Relaxed structures: P-3m1 NiTe2(0001) on P-3m1 MgI2(0001)

9 cells of NiTe2(0001) on 7 of MgI2(0001), with [1-210] along [5-4-10]; the film is strained by −4.8% and −4.8% in the plane and +7.9% along its normal. The learned potential PET-MAD placed the film on the substrate, for up to three pairs of terminations. DFT then relaxed up to 6 Å on each side of the interface, with the rest of the substrate held and the rest of the film rigid, and the same atoms of each slab alone.

The interface (42 I, 21 Mg, 27 Ni and 54 Te atoms), relaxed in r2SCAN+rVV10:
144
Lattice="-2.0777 10.7959 0 -8.3107 -7.1972 0 0 0 50.4" pbc="T T F"
I -8.313 -2.403 7.683
I -4.158 -2.403 7.683
I -6.236 1.196 7.683
I -2.08 1.196 7.683
I -8.313 4.794 7.683
I -4.158 4.794 7.683
I -2.081 8.393 7.683
Mg -6.238 -3.604 9.337
Mg -8.316 -0.006 9.337
Mg -4.16 -0.006 9.337
Mg -0.005 -0.006 9.337
Mg -6.238 3.593 9.337
Mg -2.083 3.593 9.337
Mg -4.16 7.192 9.337
I -8.316 -4.802 10.998
I -6.238 -1.204 10.998
I -2.083 -1.204 10.998
I -8.316 2.395 10.998
I -4.16 2.395 10.998
I -6.238 5.993 10.998
I -2.083 5.993 10.998
I -8.311 -2.399 14.518
I -4.155 -2.399 14.518
I -6.233 1.2 14.518
I -2.078 1.199 14.518
I -8.311 4.798 14.518
I -4.155 4.798 14.518
I -2.078 8.397 14.518
Mg -6.233 -3.599 16.183
Mg -8.311 0 16.183
Mg -4.155 0 16.183
Mg 0 0 16.183
Mg -6.233 3.599 16.183
Mg -2.078 3.599 16.183
Mg -4.155 7.197 16.183
I -8.311 -4.798 17.849
I -6.233 -1.199 17.849
I -2.078 -1.2 17.849
I -8.311 2.399 17.849
I -4.155 2.399 17.849
I -6.233 5.998 17.849
I -2.078 5.998 17.849
I -8.301 -2.397 21.333
I -4.15 -2.392 21.334
I -6.221 1.203 21.331
I -2.078 1.205 21.334
I -8.309 4.809 21.33
I -4.148 4.812 21.334
I -2.078 8.4 21.331
Mg -6.23 -3.592 23.002
Mg -8.303 -0.001 22.987
Mg -4.147 0.006 23.004
Mg -0.003 0.008 22.99
Mg -6.224 3.611 22.986
Mg -2.07 3.607 22.999
Mg -4.15 7.205 23.004
I -8.305 2.401 24.629
I -8.321 -4.798 24.67
I -6.218 -1.192 24.666
I -2.071 -1.202 24.67
I -4.146 2.425 24.662
I -6.24 6.011 24.664
I -2.061 5.998 24.668
Te -4.142 -2.236 28.431
Te -1.36 0.179 28.449
Te -2.066 3.759 28.429
Te -2.762 7.381 28.45
Te -6.89 -4.634 28.452
Te -7.626 -1.026 28.453
Te -4.853 1.347 28.462
Te -8.297 2.57 28.5
Te -5.518 4.942 28.46
Ni -6.216 -2.622 29.859
Ni -3.443 -0.239 29.861
Ni -6.916 0.96 29.895
Ni -0.669 2.176 29.86
Ni -4.136 3.353 29.868
Ni -7.595 4.573 29.893
Ni -1.385 5.767 29.861
Ni -4.838 6.965 29.861
Ni -2.071 9.37 29.888
Te -8.297 -3.022 31.234
Te -5.518 -0.635 31.25
Te -2.746 1.762 31.238
Te -3.455 5.361 31.239
Te -6.911 6.579 31.249
Te -9.001 0.56 31.256
Te -6.211 2.965 31.259
Te -9.684 4.176 31.255
Te -4.149 8.959 31.251
Te -6.885 -4.564 34.169
Te -4.114 -2.165 34.169
Te -7.577 -0.966 34.169
Te -1.344 0.234 34.169
Te -4.807 1.433 34.169
Te -8.27 2.633 34.169
Te -2.037 3.832 34.169
Te -5.5 5.032 34.169
Te -2.729 7.431 34.169
Ni -6.193 -2.565 35.582
Ni -3.423 -0.166 35.582
Ni -6.885 1.034 35.582
Ni -0.652 2.233 35.582
Ni -4.115 3.433 35.582
Ni -7.578 4.632 35.582
Ni -1.345 5.832 35.582
Ni -4.808 7.032 35.582
Ni -2.038 9.431 35.582
Te -7.578 -6.564 36.994
Te -4.808 -4.165 36.994
Te -8.27 -2.965 36.994
Te -2.037 -1.766 36.994
Te -5.5 -0.566 36.994
Te -8.963 0.633 36.994
Te -2.73 1.833 36.994
Te -6.193 3.033 36.994
Te -3.423 5.432 36.994
Te -6.888 -4.569 39.893
Te -4.118 -2.169 39.893
Te -7.58 -0.97 39.893
Te -1.347 0.23 39.893
Te -4.81 1.429 39.893
Te -8.273 2.629 39.893
Te -2.04 3.828 39.893
Te -5.503 5.028 39.893
Te -2.732 7.427 39.893
Ni -6.194 -2.569 41.29
Ni -3.424 -0.17 41.29
Ni -6.887 1.03 41.29
Ni -0.654 2.229 41.29
Ni -4.117 3.429 41.29
Ni -7.579 4.629 41.29
Ni -1.346 5.828 41.29
Ni -4.809 7.028 41.29
Ni -2.039 9.427 41.29
Te -8.273 -2.968 42.733
Te -5.502 -0.569 42.733
Te -8.965 0.631 42.733
Te -2.732 1.83 42.733
Te -6.195 3.03 42.733
Te -9.658 4.229 42.733
Te -3.425 5.429 42.733
Te -6.888 6.628 42.733
Te -4.117 9.027 42.733

The strained slab of P-3m1 NiTe2(0001) alone (27 Ni and 54 Te atoms), relaxed in r2SCAN+rVV10:
81
Lattice="-2.0777 10.7959 0 -8.3107 -7.1972 0 0 0 28" pbc="T T F"
Te -6.916 -4.645 6.867
Te -4.145 -2.246 6.867
Te -7.608 -1.046 6.867
Te -1.375 0.153 6.867
Te -4.838 1.353 6.867
Te -8.301 2.552 6.867
Te -2.068 3.752 6.867
Te -5.53 4.951 6.867
Te -2.76 7.351 6.867
Ni -6.222 -2.643 8.288
Ni -3.452 -0.244 8.288
Ni -6.915 0.956 8.288
Ni -0.681 2.155 8.288
Ni -4.144 3.355 8.288
Ni -7.607 4.555 8.288
Ni -1.374 5.754 8.288
Ni -4.837 6.954 8.288
Ni -2.067 9.353 8.288
Te -8.3 -3.043 9.666
Te -5.53 -0.644 9.666
Te -8.993 0.555 9.666
Te -2.76 1.755 9.666
Te -6.222 2.954 9.666
Te -9.685 4.154 9.666
Te -3.452 5.353 9.666
Te -6.915 6.553 9.666
Te -4.145 8.952 9.666
Te -6.904 -4.626 12.587
Te -4.134 -2.227 12.587
Te -7.597 -1.027 12.587
Te -1.364 0.172 12.587
Te -4.827 1.372 12.587
Te -8.29 2.571 12.587
Te -2.057 3.771 12.587
Te -5.519 4.97 12.587
Te -2.749 7.37 12.587
Ni -6.213 -2.626 14
Ni -3.442 -0.227 14
Ni -6.905 0.972 14
Ni -0.672 2.172 14
Ni -4.135 3.372 14
Ni -7.598 4.571 14
Ni -1.365 5.771 14
Ni -4.827 6.97 14
Ni -2.057 9.369 14
Te -8.29 -3.027 15.412
Te -5.52 -0.627 15.412
Te -8.983 0.572 15.412
Te -2.75 1.772 15.412
Te -6.213 2.971 15.412
Te -9.675 4.171 15.412
Te -3.442 5.37 15.412
Te -6.905 6.57 15.412
Te -4.135 8.969 15.412
Te -6.908 -4.63 18.311
Te -4.137 -2.231 18.311
Te -7.6 -1.031 18.311
Te -1.367 0.168 18.311
Te -4.83 1.368 18.311
Te -8.293 2.567 18.311
Te -2.06 3.767 18.311
Te -5.522 4.966 18.311
Te -2.752 7.366 18.311
Ni -6.214 -2.63 19.708
Ni -3.444 -0.231 19.708
Ni -6.907 0.969 19.708
Ni -0.673 2.168 19.708
Ni -4.136 3.368 19.708
Ni -7.599 4.567 19.708
Ni -1.366 5.767 19.708
Ni -4.829 6.966 19.708
Ni -2.059 9.365 19.708
Te -8.292 -3.029 21.151
Te -5.522 -0.63 21.151
Te -8.985 0.569 21.151
Te -2.752 1.769 21.151
Te -6.215 2.968 21.151
Te -9.678 4.168 21.151
Te -3.445 5.367 21.151
Te -6.907 6.567 21.151
Te -4.137 8.966 21.151
